Relaxed surfaces of Tl2LaP2S7 (C2/m)

Miller indices refer to the conventional cell with roughly a = 21.0 Å, b = 6.8 Å, c = 9.4 Å, beta = 108.5°. A slab's termination, or an adsorbate's site, needn't be the most stable one. Unless it was free, the lattice is the bulk crystal's, which may come from another functional.

A (20-1) slab with H added as an adsorbate (1 H, 2 La, 4 P, 14 S and 4 Tl atoms), relaxed in r2SCAN+rVV10 with the first 12 atoms held:
25
Lattice="6.639 0 0 3.3195 11.5291 0 0 0 22.8072" pbc="T T F"
Tl 3.32 4.238 6.965
S 1.658 1.668 7.415
S 4.981 1.668 7.415
S 6.639 4.554 7.683
S 6.639 10.194 7.88
P 6.639 2.583 8.157
Tl 3.32 10.19 8.357
S 4.981 7.461 9.104
S 8.297 7.461 9.104
P 6.639 8.635 9.139
La 3.32 1.229 9.846
S 3.32 4.301 10.086
S 6.639 2.335 10.236
La 6.642 5.361 10.469
H 3.322 10.637 11.095
P 6.643 9.485 11.202
S 4.924 10.732 11.269
S 8.349 10.734 11.27
Tl 3.326 7.748 11.985
P 3.321 4.041 12.163
S 6.644 7.92 12.435
S 3.322 2.064 12.628
S 1.651 4.958 12.911
S 4.992 4.959 12.909
Tl 6.643 2.39 13.368

A (20-1) slab with H added as an adsorbate (1 H, 2 La, 4 P, 14 S and 4 Tl atoms), relaxed in r2SCAN+rVV10 with the first 12 atoms held:
25
Lattice="6.639 0 0 3.3195 11.5291 0 0 0 22.8072" pbc="T T F"
Tl 3.32 4.238 6.965
S 1.658 1.668 7.415
S 4.981 1.668 7.415
S 6.639 4.554 7.683
S 6.639 10.194 7.88
P 6.639 2.583 8.157
Tl 3.32 10.19 8.357
S 4.981 7.461 9.104
S 8.297 7.461 9.104
P 6.639 8.635 9.139
La 3.32 1.229 9.846
S 3.32 4.301 10.086
S 6.645 2.349 10.222
La 6.681 5.333 10.482
S 4.937 10.741 11.133
S 8.366 10.765 11.113
P 6.653 9.639 11.164
Tl 3.37 7.977 11.686
P 3.312 3.996 12.152
S 3.301 2.021 12.618
S 6.462 7.589 12.559
S 1.667 4.931 12.905
S 4.971 4.918 12.883
H 7.666 7.958 13.036
Tl 6.623 2.371 13.343

A (20-1) slab (2 La, 4 P, 14 S and 4 Tl atoms), relaxed in r2SCAN+rVV10 with the first 12 atoms held:
24
Lattice="6.639 0 0 3.3195 11.5291 0 0 0 22.8072" pbc="T T F"
Tl 3.32 4.238 6.965
S 1.658 1.668 7.415
S 4.981 1.668 7.415
S 6.639 4.554 7.683
S 6.639 10.194 7.88
P 6.639 2.583 8.157
Tl 3.32 10.19 8.357
S 4.981 7.461 9.104
S 8.297 7.461 9.104
P 6.639 8.635 9.139
La 3.32 1.229 9.846
S 3.32 4.301 10.086
S 6.639 2.339 10.221
La 6.639 5.409 10.461
P 6.639 9.533 11.169
S 4.981 10.707 11.202
S 8.297 10.707 11.203
Tl 3.32 7.98 11.949
P 3.319 4.056 12.15
S 6.639 7.976 12.429
S 3.319 2.086 12.626
S 1.662 4.972 12.892
S 4.977 4.972 12.892
Tl 6.637 2.406 13.35

A (20-1) slab (2 La, 4 P, 14 S and 4 Tl atoms), relaxed in HSE06+D4 with the first 12 atoms held:
24
Lattice="6.639 0 0 3.3195 11.5291 0 0 0 22.8072" pbc="T T F"
Tl 3.32 4.238 6.965
S 1.658 1.668 7.415
S 4.981 1.668 7.415
S 6.639 4.554 7.683
S 6.639 10.194 7.88
P 6.639 2.583 8.157
Tl 3.32 10.19 8.357
S 4.981 7.461 9.104
S 8.297 7.461 9.104
P 6.639 8.635 9.139
La 3.32 1.229 9.846
S 3.32 4.301 10.086
S 6.639 2.362 10.206
La 6.639 5.411 10.446
P 6.639 9.538 11.173
S 5.016 10.738 11.267
S 8.262 10.738 11.267
P 3.32 4.061 12.134
Tl 3.32 7.952 12.125
S 6.639 7.963 12.407
S 3.32 2.089 12.599
S 1.662 4.955 12.874
S 4.977 4.955 12.874
Tl 6.639 2.24 13.455

A (20-1) slab with H added as an adsorbate (1 H, 2 La, 4 P, 14 S and 4 Tl atoms, net moment 1 μB), relaxed in HSE06+D4 with the first 12 atoms held:
25
Lattice="6.639 0 0 3.3195 11.5291 0 0 0 22.8072" pbc="T T F"
Tl 3.32 4.238 6.965
S 1.658 1.668 7.415
S 4.981 1.668 7.415
S 6.639 4.554 7.683
S 6.639 10.194 7.88
P 6.639 2.583 8.157
Tl 3.32 10.19 8.357
S 4.981 7.461 9.104
S 8.297 7.461 9.104
P 6.639 8.635 9.139
La 3.32 1.229 9.846
S 3.32 4.301 10.086
S 6.648 2.362 10.204
La 6.679 5.341 10.464
P 6.668 9.631 11.15
S 4.974 10.752 11.135
S 8.348 10.795 11.079
Tl 3.376 8.022 11.743
P 3.309 4.009 12.13
S 3.293 2.035 12.596
S 6.447 7.564 12.555
S 1.673 4.935 12.874
S 4.961 4.915 12.855
H 7.64 7.953 13.037
Tl 6.615 2.225 13.471

A (20-1) slab (4 La, 8 P, 28 S and 8 Tl atoms), relaxed in r2SCAN+rVV10:
48
Lattice="6.639 0 0 3.3195 11.5291 0 0 0 30.6906" pbc="T T F"
Tl 3.32 4.228 8.136
S 1.654 1.695 8.685
S 4.985 1.695 8.685
S 6.639 4.582 8.888
S 6.639 10.261 9.09
P 6.639 2.624 9.426
Tl 3.32 10.238 9.62
S 4.976 7.529 10.329
S 8.302 7.529 10.329
P 6.639 8.689 10.324
La 3.32 1.315 11.107
S 3.32 4.352 11.253
S 6.639 2.424 11.488
La 6.639 5.468 11.64
P 6.639 9.596 12.341
S 4.987 10.774 12.464
S 8.291 10.774 12.464
P 3.32 4.166 13.316
Tl 3.32 8.051 13.492
S 6.639 8.039 13.606
S 3.32 2.218 13.877
S 1.69 5.123 14.06
S 4.949 5.123 14.06
Tl 6.639 2.656 14.988
Tl 6.639 10.621 15.702
S 4.949 8.155 16.631
S 8.329 8.155 16.631
S 3.32 11.06 16.813
S 6.639 5.239 17.084
Tl 3.32 5.227 17.199
P 3.32 9.111 17.374
S 1.652 2.503 18.227
S 4.987 2.503 18.227
P 6.639 3.681 18.35
La 6.639 7.81 19.05
S 6.639 10.853 19.203
S 3.32 8.926 19.437
La 6.639 0.433 19.584
P 6.639 4.589 20.366
S 1.663 5.748 20.362
S 4.976 5.748 20.362
Tl 3.32 3.039 21.071
P 6.639 10.654 21.265
S 6.639 3.017 21.6
S 6.639 8.695 21.803
S 1.666 0.054 22.006
S 4.973 0.054 22.006
Tl 3.32 9.05 22.555

A (11-1) slab (6 La, 12 P, 42 S and 12 Tl atoms), relaxed in r2SCAN+rVV10 with the first 24 atoms held:
72
Lattice="10.8278 0 0 4.7767 10.3597 0 0 0 30.2815" pbc="T T F"
Tl 8.528 9.127 13.199
S 3.438 1.871 13.493
S 6.477 3.271 13.488
S 5.703 6.92 13.583
S 5.346 10.304 13.678
Tl 2.537 5.124 13.836
S 12.956 8.416 14.013
La 8.389 1.02 14.152
S 10.463 3.136 14.152
P 5.071 2.28 14.631
P 5.429 8.586 14.705
S 9.078 6.075 14.872
S 5.821 0.557 15.409
P 14.246 8.406 15.577
P 9.827 4.352 15.651
S 4.436 3.497 16.13
La 6.51 5.612 16.129
S 6.72 8.576 16.268
Tl 1.534 1.508 16.445
S 3.502 6.688 16.604
S 13.972 10.072 16.699
S 8.421 3.361 16.793
S 11.461 4.762 16.789
Tl 11.148 7.865 17.082
S 6.23 9.053 7.973
S 3.427 3.548 8.137
Tl 6.48 6.099 8.195
S 13.934 7.007 8.152
S 4.564 0.062 8.366
Tl 11.332 1.838 8.704
S 13.157 10.278 8.683
S 10.686 5.247 8.807
P 3.224 5.273 9.165
La 11.189 8.249 9.206
P 7.757 9.422 9.215
S 7.026 2.847 9.601
S 8.464 7.661 10.027
P 7.806 1.092 10.238
P 12.122 5.127 10.218
La 4.409 2.29 10.67
S 4.612 5.303 10.671
S 2.296 0.228 10.756
Tl 4.351 8.615 10.955
S 12.263 3.4 11.229
S 9.453 1.455 11.38
S 6.464 0.053 11.457
S 11.997 6.733 11.474
Tl 9.023 4.562 11.741
Tl 5.876 2.07 18.541
S 8.435 6.579 18.825
S 7.678 10.259 18.807
S 5.446 5.177 18.902
S 2.635 3.233 19.053
Tl 4.496 8.377 19.326
S 12.603 6.404 19.526
S 10.286 1.329 19.61
La 10.489 4.342 19.612
P 7.093 5.54 20.044
P 2.777 1.505 20.064
S 11.211 9.331 20.255
S 7.873 3.785 20.68
P 0.847 1.36 21.117
P 11.918 7.57 21.066
La 8.486 8.743 21.076
S 4.213 1.385 21.475
Tl 3.566 4.794 21.578
S 6.519 6.714 21.599
S 10.334 6.571 21.915
Tl 8.418 0.534 22.086
S 11.471 3.084 22.145
S 5.742 9.985 22.13
S 13.445 7.938 22.309

A (20-1) slab (6 La, 12 P, 42 S and 12 Tl atoms), relaxed in r2SCAN+rVV10 with the first 26 atoms held:
72
Lattice="6.639 0 0 3.3195 11.5291 0 0 0 38.574" pbc="T T F"
Tl 6.639 2.606 14.987
Tl 6.639 10.671 15.703
S 4.947 8.205 16.638
S 8.331 8.205 16.638
S 3.32 11.105 16.784
S 6.639 5.334 17.06
Tl 3.32 5.277 17.18
P 3.32 9.163 17.389
S 1.657 2.583 18.188
S 4.982 2.583 18.188
P 6.639 3.747 18.282
La 6.639 7.88 19.048
S 6.639 10.906 19.126
S 3.32 9.011 19.449
La 6.639 0.508 19.526
P 6.639 4.64 20.292
S 4.982 5.804 20.386
S 8.296 5.804 20.386
P 6.639 10.753 21.185
Tl 3.32 3.11 21.394
S 6.639 3.053 21.514
S 6.639 8.812 21.79
S 1.692 0.182 21.936
S 4.947 0.182 21.936
Tl 3.32 9.245 22.871
Tl 6.639 5.781 23.587
Tl 3.32 4.228 8.141
S 1.654 1.693 8.686
S 4.985 1.693 8.686
S 6.639 4.581 8.895
S 6.639 10.259 9.101
P 6.639 2.622 9.429
Tl 3.32 10.236 9.626
S 4.976 7.526 10.336
S 8.302 7.526 10.336
P 6.639 8.685 10.335
La 3.32 1.306 11.107
S 3.32 4.345 11.258
S 6.639 2.419 11.49
La 6.639 5.465 11.651
P 6.639 9.591 12.351
S 4.987 10.77 12.471
S 8.291 10.77 12.471
P 3.32 4.159 13.321
Tl 3.32 8.043 13.498
S 6.639 8.034 13.616
S 3.32 2.208 13.879
S 1.689 5.108 14.07
S 4.95 5.108 14.07
S 1.689 3.28 24.504
S 4.95 3.28 24.504
S 3.32 6.179 24.696
S 6.639 0.353 24.958
Tl 3.32 0.344 25.076
P 3.32 4.228 25.253
S 4.972 9.146 26.103
S 8.306 9.146 26.103
P 3.32 10.325 26.223
La 6.639 2.923 26.923
S 6.639 5.969 27.084
S 3.32 4.043 27.316
La 3.32 7.081 27.467
S 1.663 0.861 28.238
S 4.976 0.861 28.238
P 3.32 11.232 28.239
Tl 6.639 9.68 28.948
P 6.639 5.766 29.145
S 3.32 9.658 29.473
S 6.639 3.806 29.679
S 4.985 6.695 29.888
S 8.293 6.695 29.888
Tl 3.32 4.16 30.433
